Relaxed structures: amorphous Hf64Si23Al8Ti5 oxide

A learned potential made each cell by melting and quenching, and DFT then relaxed it at 0 K.

A cell of the glass, with its volume free (Al2Hf22O67Si8Ti2), relaxed in r2SCAN+rVV10:
101
Lattice="10.7174 0 0 0 10.7174 0 0 0 10.7174" pbc="T T T"
Hf 5.155 6.669 0.053
O 8.673 1.284 0.158
O 4.148 0.368 0.343
Al 9.481 7.67 0.419
Si 7.313 0.562 0.605
Hf 1.883 5.917 0.631
O 10.548 6.236 0.642
O 6.849 7.641 0.823
O 1.467 0.692 0.948
Hf 10.369 1.722 1.007
Ti 5.45 3.092 0.968
O 6.374 1.53 1.494
O 3.749 3.365 1.463
Hf 0.901 9.441 1.542
O 7.741 10.017 1.643
O 4.086 6.551 1.799
O 1.597 7.526 1.821
Si 6.665 8.783 1.939
O 6.31 4.249 2.124
O 5.211 9.394 2.102
O 9.828 8.164 2.176
O 10.282 0.075 2.325
O 8.632 5.509 2.336
O 1.656 5.007 2.382
O 10.014 2.987 2.451
Hf 10.444 6.203 2.824
O 2.491 9.616 2.926
Si 7.454 4.756 3.139
Hf 3.091 7.391 3.305
Hf 3.14 3.739 3.368
O 7.27 8.345 3.365
Hf 4.251 10.475 3.45
O 1.621 2.525 3.509
O 4.295 1.821 3.592
Hf 8.926 9.839 3.558
Si 0.122 3.03 3.819
O 8.016 3.629 4.161
O 8.078 0.641 4.315
O 1.08 7.188 4.346
O 0.067 4.572 4.398
O 6.689 5.648 4.356
O 3.406 5.709 4.404
O 9.275 6.732 4.536
O 4.27 8.515 4.479
O 0.064 9.743 4.761
O 10.493 1.926 5.03
O 5.518 10.635 5.149
Hf 7.348 7.438 5.201
O 3.434 3.466 5.434
Si 0.732 8.372 5.407
O 8.346 9.15 5.455
O 3.155 0.464 5.666
Hf 4.641 1.875 5.662
Hf 7.274 4.11 5.946
Hf 1.231 0.295 6.002
Hf 10.181 5.733 6.018
O 2.065 9.049 5.978
O 6.611 2.24 6.082
Hf 7.5 0.159 6.192
Hf 3.543 5.399 6.441
Si 9.967 2.374 6.547
O 9.352 3.855 6.497
Hf 4.325 9.111 6.479
O 10.523 7.779 6.619
O 5.467 4.751 6.689
O 8.108 6.074 6.67
O 6.181 8.046 6.73
O 1.415 5.52 6.921
O 8.958 1.283 7.044
O 0.762 2.328 7.215
O 3.665 7.265 7.236
O 5.926 10.287 7.623
O 4.577 1.982 7.702
O 0.542 10.403 7.71
O 8.426 9.58 7.94
O 3.39 4.225 8.206
O 10.057 5.737 8.231
O 3.459 9.819 8.193
O 7.426 4.113 8.319
Si 0.931 6.038 8.424
Ti 8.101 5.773 8.53
Hf 10.229 8.961 8.487
Hf 5.349 3.756 8.584
Hf 1.765 2.996 8.827
O 1.243 7.58 8.804
Hf 6.809 8.649 8.762
O 6.516 6.53 8.992
Hf 4.88 0.519 9.115
Al 3.1 8.299 9.145
O 2.653 1.308 9.355
O 1.412 4.979 9.547
O 8.688 7.521 9.527
O 4.95 8.437 9.64
O 5.682 2.281 9.909
O 3.249 6.75 10.099
O 6.661 10.445 10.072
O 0.458 2.721 10.22
O 5.294 4.683 10.396
O 10.35 9.138 10.547
O 2.254 9.394 10.49
Si 2.625 0.271 10.632

A cell of the glass, with its volume free (Al4Hf22O68Si8Ti), relaxed in r2SCAN+rVV10:
103
Lattice="10.7581 0 0 0 10.7581 0 0 0 10.7581" pbc="T T T"
O 7.107 0.479 0.076
O 2.545 8.643 0.14
Si 3.308 10.033 0.14
O 0.091 3.178 0.343
Hf 1.823 4.249 0.496
O 2.916 6.089 0.61
Hf 8.624 7.353 0.645
O 9.708 9.008 0.615
O 5.04 2.702 0.912
Hf 9.029 3.887 0.921
Hf 5.672 4.989 1.076
O 9.739 5.754 1.177
O 3.634 10.593 1.607
O 2.329 2.616 1.736
Al 6.951 10.448 1.657
O 7.052 8.628 1.758
O 8.104 2.362 1.997
O 7.36 4.852 2.196
O 5.304 6.809 2.345
O 1.396 4.996 2.448
Ti 9.978 9.348 2.375
O 0.927 9.633 2.442
O 8.524 10.69 2.392
O 4.142 4.681 2.487
O 5.624 0.317 2.585
Hf 4.079 1.945 2.568
Hf 3.038 6.502 2.675
O 9.397 7.602 2.696
O 10.673 1.358 2.762
Si 9.08 1.396 2.86
O 9.891 3.858 2.901
O 3.309 8.517 2.999
Si 4.344 9.925 3.037
Si 6.289 7.882 3.06
Hf 10.385 5.879 3.251
Hf 1.035 3.005 3.411
O 5.632 2.828 3.712
Hf 7.495 3.628 3.8
O 1.176 7.224 3.85
O 5.482 9.036 3.84
O 3.39 0.066 4.009
O 2.981 2.858 4.162
Hf 1.796 9.401 4.185
O 7.353 7.622 4.313
O 8.563 1.73 4.373
O 9.726 9.641 4.458
Hf 4.377 4.294 4.57
O 6.181 5.243 4.611
O 8.924 5.271 4.658
O 3.295 5.974 4.724
O 0.612 4.899 4.995
O 0.185 2.409 5.157
Al 8.299 8.915 5.181
O 1.137 0.059 5.512
Hf 9.935 0.685 5.723
O 7.567 3.585 5.887
Hf 7.528 6.06 5.896
Hf 1.603 6.44 5.953
O 1.957 8.438 6.02
O 7.79 10.38 6.034
Hf 9.863 3.833 6.148
O 5.766 1.257 6.425
O 8.526 7.805 6.513
O 4.694 3.959 6.593
Al 6.171 2.908 6.748
Si 6.603 0.06 7.057
O 9.578 2.047 7.245
O 0.076 6.676 7.28
O 10.206 10.079 7.291
O 8.757 5.212 7.394
Hf 1.535 9.996 7.352
O 6.34 6.082 7.594
O 5.883 9.446 7.597
O 0.327 4.057 7.727
O 2.661 6.011 7.67
O 3.389 9.877 7.96
O 1.54 1.251 8.099
Hf 4.522 5.418 8.053
Hf 9.707 8.303 8.121
O 7.201 0.769 8.449
O 6.575 3.371 8.382
Al 10.354 5.474 8.614
Si 4.647 9.12 8.603
O 4.28 7.531 8.818
O 0.95 8.546 8.753
O 4.338 1.794 8.922
Hf 10.695 2.489 9.011
Hf 7.499 5.106 9.095
Si 2.758 1.639 9.165
O 8.324 9.308 9.276
O 9.188 6.755 9.431
O 9.296 4.151 9.549
Si 8.204 0.112 9.604
O 2.151 3.082 9.606
Hf 2.254 7.176 9.602
O 9.488 1.051 9.803
O 4.9 4.822 9.854
O 0.936 5.655 9.853
Hf 5.992 2.185 9.968
O 4.763 9.805 10.107
O 2.476 0.503 10.279
O 7.145 3.75 10.714
O 6.965 6.324 10.716

A cell of the glass, with its volume free (Al2Hf22O67Si8Ti2), relaxed in r2SCAN+rVV10:
101
Lattice="10.8654 0 0 0 10.8654 0 0 0 10.8654" pbc="T T T"
Hf 8.601 3.76 0.096
O 4.254 2.698 0.175
O 0.487 0.549 0.343
Si 0.878 2.165 0.268
O 10.371 2.927 0.355
O 8.082 1.557 0.478
O 5.897 6.392 0.454
O 6.59 3.889 0.63
O 3.226 0.123 0.771
Hf 4.056 7.51 0.804
Hf 9.205 10.863 0.775
Hf 1.642 9.785 1.09
Hf 7.16 8.061 1.207
O 5.553 1.002 1.583
O 1.813 2.604 1.587
Al 5.479 4.868 1.563
Ti 3.93 1.898 1.655
O 10.486 9.221 1.849
O 7.654 9.916 1.788
O 0.988 6.437 1.915
O 3.984 5.901 2.077
O 8.452 6.757 2.089
O 8.745 4.014 2.223
O 2.731 8.353 2.195
O 5.601 8.082 2.433
O 9.663 0.865 2.609
O 4.845 3.429 2.634
Hf 10.363 7.291 2.93
O 6.546 5.355 2.96
O 1.525 10.479 3.037
Si 8.272 5.337 3.145
Ti 2.305 6.32 3.139
Si 1.654 3.095 3.172
Hf 6.165 0.083 3.382
O 2.149 4.575 3.55
O 7.215 1.891 3.632
O 2.823 2.033 3.649
Hf 9.153 2.489 3.671
O 4.365 10.165 3.661
O 0.227 2.867 3.787
O 9.701 5.71 3.886
Hf 10.538 10.353 3.856
Hf 5.509 6.956 4.077
Hf 2.75 9.222 4.194
O 1.073 7.446 4.311
Hf 5.928 3.375 4.359
O 3.568 7.293 4.384
O 9.64 8.61 4.457
O 7.934 4.171 4.576
O 5.114 1.472 4.711
O 7.483 6.957 4.715
O 7.268 10.042 4.722
O 9.748 0.923 5.145
Si 3.604 1.954 5.102
O 5.563 5.326 5.288
O 0.961 9.796 5.415
O 3.979 3.48 5.529
O 5.687 8.111 5.896
Hf 7.842 8.618 5.885
O 2.714 1.166 6.1
Hf 7.597 5.438 6.218
O 3.369 9.367 6.187
Hf 0.095 8.01 6.348
O 9.175 6.746 6.565
O 6.357 3.477 6.688
Si 9.576 0.486 6.754
Si 4.363 8.283 6.817
O 9.419 9.686 6.769
Hf 4.608 4.739 7.046
O 0.97 6.412 7.144
O 3.705 6.779 7.147
O 8.28 1.272 7.236
Hf 1.788 10.707 7.237
O 8.796 4.231 7.261
O 0.067 0.745 7.567
Al 7.729 2.84 7.655
O 1.388 8.765 7.808
O 0.467 3.805 7.916
O 6.247 5.831 7.851
O 7.486 8.432 8.005
O 3.206 4.109 8.24
Hf 10.214 5.471 8.166
O 4.744 8.769 8.338
Hf 2.232 7.123 8.734
O 10.069 7.629 8.707
O 2.778 0.149 8.849
Si 1.721 3.959 8.897
Si 8.744 8.445 9.119
O 7.462 2.984 9.344
Hf 5.966 7.242 9.284
O 5.617 0.639 9.417
O 1.364 5.479 9.544
O 4.001 6.636 9.766
O 1.765 2.685 9.905
O 9.254 5.201 9.875
O 9.039 9.81 9.943
Hf 4.214 10.286 9.864
O 7.824 7.572 10.21
O 2.509 8.553 10.477
Hf 6.212 2.014 10.674
O 5.44 8.802 10.812

A cell of the glass, with its volume free (Al2Hf22O67Si8Ti2), relaxed in r2SCAN+rVV10:
101
Lattice="10.9507 0 0 0 10.9507 0 0 0 10.9507" pbc="T T T"
O 9.503 4.599 0.095
O 7.733 6.928 0.155
Hf 8.009 3.172 0.258
O 3.338 6.619 0.519
O 6.167 2.368 0.625
O 8.764 9.318 0.595
Si 10.942 1.411 0.782
O 3.628 9.106 0.871
O 0.196 10.689 0.852
Al 4.52 2.579 1.185
O 0.844 5.179 1.229
O 1.337 7.863 1.234
O 9.709 2.308 1.318
Hf 2.56 10.873 1.343
Hf 10.489 8.86 1.45
Si 2.942 7.791 1.6
O 6.641 10.788 1.704
O 1.274 1.691 1.837
O 4.144 1 1.952
Hf 10.085 4.787 2.009
O 7.938 4.258 2.058
O 4.526 3.883 2.427
O 9.761 6.788 2.445
O 1.796 9.895 2.84
O 3.273 7.611 3.148
Hf 5.694 0.333 3.294
Hf 6.514 4.418 3.427
O 0.07 3.923 3.628
O 10.162 9.036 3.569
O 6.205 2.241 3.679
Hf 0.896 2.057 3.848
Si 3.778 3.788 3.896
O 5.778 6.237 3.923
Si 9.978 7.45 3.941
O 10.302 0.918 4.066
O 2.973 2.434 4.084
O 4.363 10.15 4.198
O 2.915 5.12 4.293
Hf 2.773 9.097 4.43
O 0.435 6.856 4.48
O 7.678 4.055 4.941
O 4.979 4.036 4.981
O 8.792 7.129 4.972
O 1.697 0.534 5.096
Hf 1.007 5.084 5.113
O 6.758 0.153 5.154
Ti 4.509 6.196 5.206
Hf 10.727 10.527 5.42
Hf 6.433 2.233 5.746
O 3.254 7.595 5.842
O 1.204 9.133 5.81
O 1.311 3.142 5.921
O 8.943 9.884 6.247
O 4.632 1.679 6.298
O 8.479 1.983 6.341
O 10.339 4.847 6.333
Hf 2.717 1.681 6.402
Si 7.307 10.232 6.421
O 6.774 8.725 6.601
Hf 8.603 4.004 6.716
O 5.329 5.996 6.724
Hf 8.451 7.652 6.839
O 1.659 5.667 6.969
O 10.944 0.767 7.146
O 6.669 3.488 7.34
Hf 1.632 7.704 7.263
O 10.417 7.795 7.404
O 8.026 5.834 7.729
O 2.828 0.14 7.776
O 7.232 0.211 7.756
Hf 0.589 4.144 8.011
Hf 9.013 1.138 8.164
O 2.124 2.529 8.336
O 9.724 3.157 8.287
Hf 5.85 4.997 8.396
O 1.084 9.164 8.701
O 4.3 3.93 8.846
Hf 0.923 0.22 8.894
O 4.148 9.174 8.886
Al 10.3 8.693 9.01
O 10.772 5.694 9.076
O 2.531 7.099 9.088
O 8.509 8.136 9.057
O 9.908 10.449 9.081
Si 3.748 10.701 9.095
Si 2.978 3.36 9.535
O 5.413 6.677 9.461
O 4.953 0.661 9.619
O 1.85 4.513 9.681
Hf 8.806 5.934 9.739
O 7.308 4.479 9.826
Ti 4.087 7.681 9.944
O 8.111 1.455 10.035
O 0.275 1.685 10.168
O 2.543 10.936 10.229
O 6.469 9.31 10.318
O 10.542 7.687 10.54
Hf 1.232 6.297 10.605
Si 7.782 8.445 10.584
Hf 6.563 0.321 10.73
O 3.289 2.691 10.943

A cell of the glass, with its volume free (Al4Hf21O66Si7Ti2), relaxed in r2SCAN+rVV10:
100
Lattice="10.9632 0 0 0 10.9632 0 0 0 10.9632" pbc="T T T"
O 9.045 4.657 0.148
O 0.675 4.107 0.402
O 1.528 9.986 0.38
O 4.567 6.146 0.457
Hf 4.586 1.309 0.674
O 6.509 0.498 1.013
Al 3.615 7.485 1.093
O 1.025 1.689 1.325
O 3.014 4.149 1.347
O 7.995 2.366 1.544
O 2.099 6.69 1.453
Hf 5.018 4.451 1.637
O 10.437 6.621 1.576
Al 1.59 0.101 1.744
Hf 8.684 4.197 2.001
O 6.86 5.16 2.025
O 3.368 0.265 2.13
O 4.056 8.775 2.054
O 5.147 2.448 2.309
Hf 1.251 3.423 2.394
Si 0.809 6.642 2.45
Hf 6.791 1.432 2.936
Si 4.121 10.03 3.029
O 10.225 3.283 3.082
O 0.823 10.532 3.157
O 0.921 5.27 3.331
O 6.251 7.879 3.337
O 5.57 10.638 3.424
O 4.763 5.024 3.582
O 2.647 3.162 3.73
O 0.999 7.623 3.745
O 8.601 5.187 3.819
Hf 6.764 6.081 3.96
O 7.869 0.185 4.223
O 7.337 2.91 4.305
O 3.321 9.616 4.402
Si 3.674 4.127 4.537
Hf 6.92 9.226 4.612
Hf 1.184 9.451 4.671
Hf 9.557 3.739 5.03
O 2.886 5.276 5.326
O 7.817 7.532 5.257
O 4.64 3.15 5.372
Hf 1.045 6.054 5.369
O 10.349 9.18 5.397
Si 8.206 0.803 5.746
O 9.486 1.756 5.686
O 0.48 3.83 5.699
O 10.009 5.864 5.801
O 6.552 5.369 5.861
O 5.57 9.388 5.963
Hf 6.373 3.309 6.175
O 1.91 7.862 6.275
O 1.88 10.526 6.33
O 8.242 10.225 6.427
O 6.948 1.426 6.536
Hf 3.711 9.438 6.503
Hf 8.28 6.283 6.825
Si 9.643 9.454 6.781
O 8.37 4.017 6.889
O 2.544 2.638 6.99
Ti 1.166 3.704 7.418
O 1.282 5.579 7.4
O 9.232 8.116 7.6
O 4.228 0.016 7.831
O 4.077 7.962 7.826
O 10.39 10.376 7.851
Al 1.102 10.681 7.883
O 5.251 3.231 8.132
O 6.867 7.322 8.066
Hf 2.167 7.173 8.264
Hf 3.487 2.006 8.593
O 10.64 3.194 8.577
Al 9.037 3.92 8.567
O 9.214 5.668 8.688
O 1.916 9.335 8.78
O 1.558 1.045 8.869
O 3.464 5.818 9.029
Hf 7.91 8.689 9.12
O 2.114 3.648 9.236
Ti 5.452 10.505 9.189
Hf 5.19 6.932 9.268
O 7.487 10.68 9.326
O 7.649 3.006 9.371
Si 6.118 3.708 9.445
O 6.312 5.276 9.38
O 5.525 1.253 9.721
O 0.966 6.513 9.869
O 5.934 8.763 9.873
Hf 0.69 2.262 10.298
Si 2.609 9.536 10.276
O 3.226 8.03 10.404
O 3.963 10.452 10.417
O 9.809 1.403 10.494
Hf 10.001 6.284 10.541
O 8.883 7.899 10.545
Hf 7.882 1.327 10.609
O 3.047 1.94 10.608
Hf 2.346 5.124 10.654
O 5.462 3.331 10.893

A cell of the glass, with its volume free (Al2Hf22O67Si8Ti2), relaxed in r2SCAN+rVV10:
101
Lattice="10.7258 0 0 0 10.7258 0 0 0 10.7258" pbc="T T T"
O 1.473 2.788 0.013
Si 5.195 5.509 0.108
O 3.964 9.289 0.057
O 9.797 2.216 0.212
O 4.158 4.18 0.18
Hf 9.874 6.364 0.195
Hf 8.422 0.653 0.331
Hf 2.234 4.847 0.457
Hf 5.925 2.854 0.595
O 7.925 6.883 0.589
Al 5.401 10.52 0.755
Si 0.195 2.969 1.045
O 0.129 4.585 1.196
O 6.043 8.764 1.257
O 8.564 9.429 1.307
O 2.453 6.654 1.35
Si 7.536 8.151 1.449
O 6.688 1.013 1.498
O 7.393 3.815 1.573
O 5.185 6.055 1.648
Hf 4.176 7.874 1.652
O 10.397 7.013 2.041
O 9.261 0.757 2.282
O 5.082 2.913 2.423
O 2.484 4.179 2.423
O 2.486 8.992 2.366
O 4.516 0.154 2.467
O 0.359 2.474 2.574
Hf 1.351 7.422 3.024
Si 7.551 4.046 3.136
O 7.791 7.864 3.093
O 8.788 5.041 3.27
Hf 9.018 9.804 3.345
O 4.918 8.417 3.525
Hf 5.88 1.301 3.553
Al 9.624 1.936 3.606
O 7.881 2.525 3.722
Ti 1.064 4.059 3.7
Hf 4.179 4.284 3.729
O 3.341 6.317 3.914
Hf 3.148 10.179 3.889
O 7.109 10.185 3.908
O 10.43 8.476 4.007
O 6.343 4.576 4.141
O 0.619 5.807 4.144
Hf 9.334 6.642 4.198
O 9.873 0.503 4.724
O 4.712 2.6 4.746
O 10.341 3.212 4.672
Ti 6.44 8.486 4.655
O 1.737 0.542 4.813
O 2.376 3.705 4.87
O 2.557 8.517 4.862
O 4.67 10.722 5.122
Si 3.579 7.293 5.212
O 7.913 7.56 5.471
O 6.64 1.468 5.709
Si 0.434 0.483 5.812
O 5.132 7.456 5.781
O 4.475 4.855 5.919
O 9.281 5.568 6.006
Hf 6.112 3.514 6.084
Si 5.794 0.239 6.256
O 6.622 9.57 6.341
Hf 9.994 3.734 6.561
O 2.957 6.823 6.653
O 0.19 1.783 6.832
O 0.449 9.987 6.835
O 8.03 3.272 6.911
Hf 2.953 3.82 6.895
O 1.034 4.648 7.041
Hf 8.544 6.919 7.426
O 4.72 2.793 7.482
O 10.564 7.339 7.509
O 6.407 4.954 7.588
Hf 4.879 6.409 7.727
O 5.404 0.321 7.831
Hf 1.505 6.378 8.055
O 8.608 8.922 8.108
O 6.684 7.314 8.2
O 2.278 2.409 8.273
O 4.532 8.602 8.29
O 3.278 5.141 8.388
Hf 6.585 9.273 8.422
O 9.867 3.332 8.627
Hf 10.589 9.154 8.587
Hf 3.97 1.43 8.786
Hf 7.811 3.939 8.856
O 2.759 10.592 8.856
Hf 0.386 1.921 9.042
O 8.854 5.665 9.047
O 1.988 8.2 9.001
Si 3.312 9.108 9.257
O 10.086 0.219 9.492
O 7.411 2.232 9.932
O 0.963 5.679 9.85
O 4.643 6.669 9.907
O 6.828 10.275 10.123
O 6.4 4.639 10.197
O 10.322 8.073 10.222
O 4.698 1.295 10.596
